Relaxed crystal structures

EuRu2P2 (I4/mmm), relaxed in r2SCAN+rVV10:
{"group": "I4/mmm", "cell": {"a": 4.025, "c": 10.432}, "sites": [["Eu", "2a", 0, 0, 0], ["Ru", "4d", 0, 0.5, 0.25], ["P", "4e", 0, 0, 0.3594]]}

TiNi2P2 (P-3m1), relaxed in r2SCAN+rVV10:
{"group": "P-3m1", "cell": {"a": 3.622, "c": 5.781}, "sites": [["Ti", "1a", 0, 0, 0], ["Ni", "2d", "1/3", "2/3", 0.6402], ["P", "2d", "1/3", "2/3", 0.2527]]}

MnNi2P2 (P-3m1), relaxed in r2SCAN+rVV10:
{"group": "P-3m1", "cell": {"a": 3.675, "c": 5.482}, "sites": [["Mn", "1a", 0, 0, 0], ["Ni", "2d", "1/3", "2/3", 0.6551], ["P", "2d", "1/3", "2/3", 0.2497]]}

MnBe2P2 (P-4m2), relaxed in r2SCAN+rVV10:
{"group": "P-4m2", "cell": {"a": 3.626, "c": 5.729}, "sites": [["Be", "1a", 0, 0, 0], ["Be", "1b", 0.5, 0.5, 0], ["Mn", "1c", 0.5, 0.5, 0.5], ["P", "2g", 0, 0.5, 0.2187]]}

MnNi2P2 (P-4m2), relaxed in r2SCAN+rVV10:
{"group": "P-4m2", "cell": {"a": 3.613, "c": 5.607}, "sites": [["Ni", "1a", 0, 0, 0], ["Ni", "1b", 0.5, 0.5, 0], ["Mn", "1c", 0.5, 0.5, 0.5], ["P", "2g", 0, 0.5, 0.2353]]}

TiFe2P2 (P-3m1), relaxed in r2SCAN:
{"group": "P-3m1", "cell": {"a": 3.681, "c": 5.752}, "sites": [["Ti", "1a", 0, 0, 0], ["Fe", "2d", "1/3", "2/3", 0.6494], ["P", "2d", "1/3", "2/3", 0.2548]]}

KNi2P2 (C2/m), no spin, relaxed in r2SCAN+rVV10:
{"group": "C2/m", "cell": {"a": 5.041, "b": 6.164, "c": 6.294, "beta": 108.98}, "sites": [["K", "2d", 0, 0.5, 0.5], ["Ni", "4g", 0, 0.2968, 0], ["P", "4i", 0.8725, 0, 0.1418]]}
